Relaxed point defects in InScSe2 (R-3m)

Each is one defect in a periodic cell, named by the atoms that it adds and removes. Nearby atoms may have rearranged, and its site needn't be the most stable one. Unless it was free, the lattice is the bulk crystal's, which may come from another functional.

Sc in place of one In atom (In11Sc13Se24, charge +2), relaxed in r2SCAN+rVV10:
48
Lattice="-7.7926 2.2495 -7.6089 -1.9481 -7.8733 -7.6089 -9.7407 1.1248 7.6089" pbc="T T T"
Sc -9.728 -3.373 -11.569
Se -9.745 -5.626 -10.098
Se -11.685 -2.347 -9.981
Se -5.934 -5.593 -9.943
Se -7.806 -2.348 -9.945
In -7.881 -4.549 -7.669
In -11.647 -4.572 -7.608
In -15.371 -4.545 -7.582
In -9.812 -1.336 -7.628
In -5.755 -1.292 -7.61
Se -3.795 -6.787 -5.735
Se -17.589 -3.41 -5.729
Se -7.778 0.107 -5.73
Se -11.721 -0.018 -5.388
Se -5.861 -3.388 -5.296
Se -7.903 -6.745 -5.222
Se -9.793 -3.467 -5.217
Se -13.557 -3.428 -5.244
Sc -9.716 1.141 -4.008
Sc -5.836 1.128 -3.956
Sc -15.528 -2.22 -3.853
Sc -5.902 -5.632 -3.839
Sc -7.821 -2.298 -3.838
Sc -3.955 -2.282 -3.759
Sc -11.663 -2.2 -3.777
Sc -13.581 1.131 -3.772
Sc -13.646 -5.63 -3.655
Sc -9.767 -5.64 -3.604
Se -5.925 -1.076 -2.367
Se -9.692 -1.034 -2.397
Se -11.58 2.245 -2.39
Se -13.621 -1.114 -2.316
Se -7.76 -4.484 -2.225
Se -11.706 -4.613 -1.878
Se -1.891 -1.092 -1.88
Se -15.686 2.284 -1.879
In -5.845 -3.377 -0.008
In -13.726 -3.21 0.003
In -9.673 -3.168 0.027
In -11.602 0.049 0.049
In -4.113 0.046 -0.026
In -7.839 0.072 -0.001
Se -11.677 -2.154 2.332
Se -13.547 1.091 2.332
Se -7.799 -2.155 2.369
Se -9.738 1.124 2.486
Sc -9.755 -1.131 3.955
Sc -9.744 1.122 7.598
